Relaxed structures: Fm-3m NiSi2(111) on F-43m GaAs(110)

11 cells of NiSi2(111) on 6 of GaAs(110), with [2-31] along [1-1-1]; the film is strained by +2.5% and −3.9% in the plane and +0.8% along its normal. The learned potential PET-MAD placed the film on the substrate, for up to three pairs of terminations. DFT then relaxed up to 6 Å on each side of the interface, with the rest of the substrate held and the rest of the film rigid, and the same atoms of each slab alone.

The interface (72 As, 72 Ga, 44 Ni and 88 Si atoms), relaxed in r2SCAN+rVV10:
276
Lattice="7.9899 5.6497 0 -7.9899 11.2994 0 0 0 50.4" pbc="T T F"
As -0.008 1.229 7.631
As -4.003 6.878 7.631
As -0.008 6.878 7.631
As 3.987 6.878 7.631
As -4.003 12.528 7.631
As -0.008 12.528 7.631
Ga 1.99 2.421 8.301
Ga -2.005 8.071 8.301
Ga 1.99 8.071 8.301
Ga 5.985 8.071 8.301
Ga -2.005 13.72 8.301
Ga 1.99 13.72 8.301
Ga -0.001 0.015 9.785
Ga -3.996 5.665 9.785
Ga -0.001 5.665 9.785
Ga 3.994 5.665 9.785
Ga -3.996 11.314 9.785
Ga -0.001 11.314 9.785
As -2 4.246 9.885
As 1.995 4.246 9.885
As 5.99 4.246 9.885
As -5.995 9.896 9.885
As -2 9.896 9.885
As 1.995 9.896 9.885
As -0.001 1.387 11.851
Ga 1.997 2.811 11.882
As -3.996 7.037 11.851
As -0.001 7.037 11.851
As 3.994 7.037 11.851
Ga -1.998 8.46 11.882
Ga 1.997 8.46 11.882
Ga 5.992 8.46 11.882
As -3.996 12.687 11.851
As -0.001 12.687 11.851
Ga -1.998 14.11 11.882
Ga 1.997 14.11 11.882
Ga 0 0 13.864
As -1.998 4.237 13.864
As 1.998 4.237 13.864
As 5.992 4.237 13.864
Ga -3.995 5.65 13.864
Ga 0 5.65 13.864
Ga 3.995 5.65 13.864
As -5.992 9.887 13.864
As -1.997 9.887 13.864
As 1.997 9.887 13.864
Ga -3.995 11.299 13.864
Ga 0 11.299 13.864
As 0 1.412 15.862
Ga -1.997 2.825 15.862
Ga 1.998 2.825 15.862
As -3.995 7.062 15.862
As 0 7.062 15.862
As 3.995 7.062 15.862
Ga -5.992 8.475 15.862
Ga -1.998 8.475 15.862
Ga 1.998 8.475 15.862
As -3.995 12.712 15.862
As 0 12.712 15.862
Ga -1.998 14.124 15.862
Ga 0 0 17.859
As -1.998 4.237 17.859
As 1.998 4.237 17.859
As 5.992 4.237 17.859
Ga -3.995 5.65 17.859
Ga 0 5.65 17.859
Ga 3.995 5.65 17.859
As -5.992 9.887 17.859
As -1.997 9.887 17.859
As 1.997 9.887 17.859
Ga -3.995 11.299 17.859
Ga 0 11.299 17.859
As 0 1.412 19.857
Ga -1.997 2.825 19.857
Ga 1.998 2.825 19.857
As -3.995 7.062 19.857
As 0 7.062 19.857
As 3.995 7.062 19.857
Ga -5.992 8.475 19.857
Ga -1.998 8.475 19.857
Ga 1.998 8.475 19.857
As -3.995 12.712 19.857
As 0 12.712 19.857
Ga -1.998 14.124 19.857
Ga 0 0 21.854
As -1.998 4.237 21.854
As 1.998 4.237 21.854
As 5.992 4.237 21.854
Ga -3.995 5.65 21.854
Ga 0 5.65 21.854
Ga 3.995 5.65 21.854
As -5.992 9.887 21.854
As -1.997 9.887 21.854
As 1.997 9.887 21.854
Ga -3.995 11.299 21.854
Ga 0 11.299 21.854
As 0 1.412 23.852
Ga -1.997 2.825 23.852
Ga 1.998 2.825 23.852
As -3.995 7.062 23.852
As 0 7.062 23.852
As 3.995 7.062 23.852
Ga -5.992 8.475 23.852
Ga -1.998 8.475 23.852
Ga 1.998 8.475 23.852
As -3.995 12.712 23.852
As 0 12.712 23.852
Ga -1.998 14.124 23.852
As -2.054 4.3 25.848
As 2.051 4.255 25.794
As 6.029 4.287 25.81
Ga 0.019 5.598 25.803
Ga 4.022 5.664 25.817
Ga -3.95 11.244 25.83
Ga -7.947 11.294 25.805
As -1.978 9.801 25.89
As -5.983 9.859 25.899
As 1.92 9.868 25.853
Ga -0.039 11.337 25.933
Ga 3.89 11.292 25.878
As 0.04 1.607 27.609
Ga 2.16 2.781 27.713
As -3.811 12.755 27.732
As 3.97 7.103 27.782
Ga -2.019 8.195 27.775
Ga 1.914 8.399 27.806
Ga 5.947 8.488 27.794
Ga -1.897 14.232 27.815
As 0.019 6.858 27.865
As -4.124 6.975 27.963
As -0.049 12.708 28.029
Ga 1.955 14.18 28.006
Ga 0.018 0.536 29.728
As 2.311 4.072 29.734
As 6.185 4.534 29.689
As 1.678 9.866 29.748
As -5.933 10.437 29.699
Ga -3.663 11.389 29.738
Ga 0.183 5.338 29.791
Ga 4.069 5.783 29.8
As -2.16 9.476 29.756
Ga -0.349 11.202 30.064
As -1.708 3.755 30.162
Ga 3.236 11.762 30.198
Si -0.571 1.922 31.712
Si -2.676 8.372 31.844
Si 4.571 10.209 31.78
Si 1.567 12.9 31.769
Si 2.912 3.155 31.918
Si 0.963 9.256 31.927
Si -2.305 11.957 31.857
Si 3.763 6.752 31.996
Si -5.763 10.718 32.023
Si -1.432 15.417 31.988
Si 0.172 5.818 32.089
Ni -4.166 6.705 32.509
Ni -0.014 11.376 32.57
Ni 1.536 1.519 32.74
Ni -1.284 4.086 32.687
Ni 5.928 6.224 32.834
Ni -0.598 7.841 32.8
Ni 3.089 8.816 32.811
Ni -3.6 10.295 32.835
Ni -2.951 13.935 32.791
Ni 0.727 14.825 32.787
Ni 2.266 5.219 32.9
Si -2.067 6.171 33.338
Si 0.813 3.568 33.395
Si 4.382 4.692 33.446
Si -5.083 8.679 33.371
Si -1.462 9.843 33.436
Si 2.19 10.889 33.364
Si -7.946 11.266 33.447
Si -0.825 13.354 33.441
Si 1.557 7.28 33.48
Si 5.176 8.239 33.501
Si -4.36 12.328 33.484
Si -4.27 6.679 34.875
Si 0.018 11.338 34.918
Si 1.482 1.543 34.998
Si -1.379 4.107 34.968
Si -0.672 7.756 35.031
Si 2.989 8.774 35.046
Si -2.906 13.892 35.034
Si 0.75 14.875 35.023
Si 2.225 5.169 35.1
Si 5.87 6.188 35.06
Si -3.605 10.296 35.059
Ni -2.156 6.148 35.743
Ni 2.162 10.84 35.739
Ni 0.732 3.59 35.794
Ni 4.371 4.643 35.832
Ni 1.466 7.226 35.834
Ni 5.121 8.239 35.846
Ni -5.072 8.691 35.764
Ni -1.453 9.793 35.808
Ni -7.966 11.278 35.821
Ni -4.372 12.333 35.842
Ni -0.758 13.342 35.805
Si -2.933 8.191 36.55
Si -0.745 2.033 36.586
Si 2.864 3.078 36.577
Si -0.029 5.642 36.559
Si 3.602 6.69 36.584
Si 0.69 9.274 36.57
Si 4.314 10.287 36.572
Si -5.84 10.742 36.568
Si -2.239 11.807 36.595
Si 1.388 12.835 36.58
Si -1.492 15.394 36.579
Si 0.681 3.583 38.121
Si 4.313 4.611 38.121
Si 7.945 5.638 38.121
Si -2.224 6.151 38.121
Si 1.407 7.179 38.121
Si 5.039 8.206 38.121
Si -5.13 8.72 38.121
Si -1.498 9.747 38.121
Si 2.134 10.774 38.121
Si -4.403 12.315 38.121
Si -0.772 13.342 38.121
Ni -0.813 2.033 38.893
Ni 2.819 3.061 38.893
Ni -0.087 5.628 38.893
Ni 3.545 6.656 38.893
Ni -2.992 8.197 38.893
Ni 0.64 9.224 38.893
Ni 4.271 10.251 38.893
Ni -5.898 10.765 38.893
Ni -2.266 11.792 38.893
Ni 1.366 12.819 38.893
Ni -1.539 15.387 38.893
Si 1.328 1.512 39.705
Si -1.577 4.08 39.705
Si 2.055 5.107 39.705
Si 5.686 6.134 39.705
Si -4.483 6.648 39.705
Si -0.851 7.675 39.705
Si 2.781 8.702 39.705
Si -3.756 10.243 39.705
Si -0.124 11.27 39.705
Si -3.03 13.838 39.705
Si 0.602 14.865 39.705
Si -0.791 2.032 41.254
Si 2.84 3.059 41.254
Si -0.065 5.627 41.254
Si 3.567 6.655 41.254
Si -2.97 8.195 41.254
Si 0.661 9.223 41.254
Si 4.293 10.25 41.254
Si -5.876 10.763 41.254
Si -2.244 11.791 41.254
Si 1.388 12.818 41.254
Si -1.518 15.386 41.254
Ni 1.345 1.509 41.995
Ni -1.56 4.077 41.995
Ni 2.072 5.105 41.995
Ni 5.703 6.132 41.995
Ni -4.466 6.645 41.995
Ni -0.834 7.673 41.995
Ni 2.798 8.7 41.995
Ni -3.739 10.241 41.995
Ni -0.108 11.268 41.995
Ni -3.013 13.836 41.995
Ni 0.619 14.863 41.995
Si 0.576 3.558 42.769
Si 4.208 4.585 42.769
Si 7.84 5.613 42.769
Si -2.329 6.126 42.769
Si 1.302 7.153 42.769
Si 4.934 8.181 42.769
Si -5.235 8.694 42.769
Si -1.603 9.722 42.769
Si 2.029 10.749 42.769
Si -4.508 12.29 42.769
Si -0.877 13.317 42.769

The strained slab of Fm-3m NiSi2(111) alone (44 Ni and 88 Si atoms), relaxed in r2SCAN+rVV10:
132
Lattice="7.9899 5.6497 0 -7.9899 11.2994 0 0 0 24" pbc="T T F"
Si -0.588 2.091 6.63
Si 3.043 3.118 6.63
Si 0.138 5.686 6.63
Si 3.77 6.713 6.63
Si -2.767 8.254 6.63
Si 0.865 9.281 6.63
Si 4.496 10.308 6.63
Si -5.673 10.822 6.63
Si -2.041 11.849 6.63
Si 1.591 12.877 6.63
Si -1.315 15.445 6.63
Ni 1.56 1.574 7.352
Ni -1.346 4.142 7.352
Ni 2.286 5.169 7.352
Ni 5.918 6.196 7.352
Ni -4.251 6.71 7.352
Ni -0.62 7.737 7.352
Ni 3.012 8.764 7.352
Ni -3.525 10.305 7.352
Ni 0.107 11.332 7.352
Ni -2.799 13.9 7.352
Ni 0.833 14.928 7.352
Si 0.796 3.617 8.083
Si 4.428 4.645 8.083
Si -2.109 6.185 8.083
Si 1.522 7.213 8.083
Si 5.154 8.24 8.083
Si -5.015 8.754 8.083
Si -1.383 9.781 8.083
Si 2.249 10.808 8.083
Si -7.92 11.322 8.083
Si -4.288 12.349 8.083
Si -0.657 13.376 8.083
Si 1.546 1.569 9.637
Si -1.359 4.138 9.637
Si 2.273 5.165 9.637
Si 5.905 6.192 9.637
Si -4.264 6.706 9.637
Si -0.633 7.733 9.637
Si 2.999 8.76 9.637
Si -3.538 10.301 9.637
Si 0.094 11.328 9.637
Si -2.812 13.896 9.637
Si 0.82 14.923 9.637
Ni 0.783 3.613 10.435
Ni 4.415 4.64 10.435
Ni -2.122 6.181 10.435
Ni 1.51 7.208 10.435
Ni 5.142 8.235 10.435
Ni -5.027 8.749 10.435
Ni -1.395 9.776 10.435
Ni 2.236 10.803 10.435
Ni -7.933 11.317 10.435
Ni -4.301 12.344 10.435
Ni -0.669 13.371 10.435
Si -0.71 2.058 11.231
Si 2.922 3.086 11.231
Si 0.017 5.654 11.231
Si 3.648 6.681 11.231
Si -2.889 8.222 11.231
Si 0.743 9.249 11.231
Si 4.375 10.276 11.231
Si -5.794 10.79 11.231
Si -2.162 11.817 11.231
Si 1.469 12.844 11.231
Si -1.436 15.412 11.231
Si 0.753 3.603 12.768
Si 4.385 4.63 12.768
Si -2.153 6.171 12.768
Si 1.479 7.198 12.768
Si 5.111 8.225 12.768
Si -5.058 8.739 12.768
Si -1.426 9.766 12.768
Si 2.206 10.793 12.768
Si -7.963 11.307 12.768
Si -4.332 12.334 12.768
Si -0.7 13.361 12.768
Ni -0.741 2.053 13.539
Ni 2.89 3.08 13.539
Ni -0.015 5.648 13.539
Ni 3.617 6.675 13.539
Ni -2.921 8.216 13.539
Ni 0.711 9.243 13.539
Ni 4.343 10.27 13.539
Ni -5.826 10.784 13.539
Ni -2.194 11.811 13.539
Ni 1.438 12.838 13.539
Ni -1.468 15.406 13.539
Si 1.4 1.531 14.351
Si -1.505 4.099 14.351
Si 2.126 5.126 14.351
Si 5.758 6.153 14.351
Si -4.411 6.667 14.351
Si -0.779 7.694 14.351
Si 2.853 8.721 14.351
Si -3.684 10.262 14.351
Si -0.053 11.29 14.351
Si -2.958 13.858 14.351
Si 0.674 14.885 14.351
Si -0.72 2.052 15.9
Si 2.912 3.079 15.9
Si 0.007 5.647 15.9
Si 3.638 6.674 15.9
Si -2.899 8.215 15.9
Si 0.733 9.242 15.9
Si 4.365 10.269 15.9
Si -5.804 10.783 15.9
Si -2.172 11.81 15.9
Si 1.459 12.837 15.9
Si -1.446 15.405 15.9
Ni 1.417 1.529 16.641
Ni -1.489 4.097 16.641
Ni 2.143 5.124 16.641
Ni 5.775 6.151 16.641
Ni -4.394 6.665 16.641
Ni -0.762 7.692 16.641
Ni 2.869 8.719 16.641
Ni -3.668 10.26 16.641
Ni -0.036 11.287 16.641
Ni -2.941 13.855 16.641
Ni 0.69 14.883 16.641
Si 0.648 3.578 17.415
Si 4.279 4.605 17.415
Si 7.911 5.632 17.415
Si -2.258 6.146 17.415
Si 1.374 7.173 17.415
Si 5.006 8.2 17.415
Si -5.163 8.714 17.415
Si -1.531 9.741 17.415
Si 2.1 10.768 17.415
Si -4.437 12.309 17.415
Si -0.805 13.336 17.415
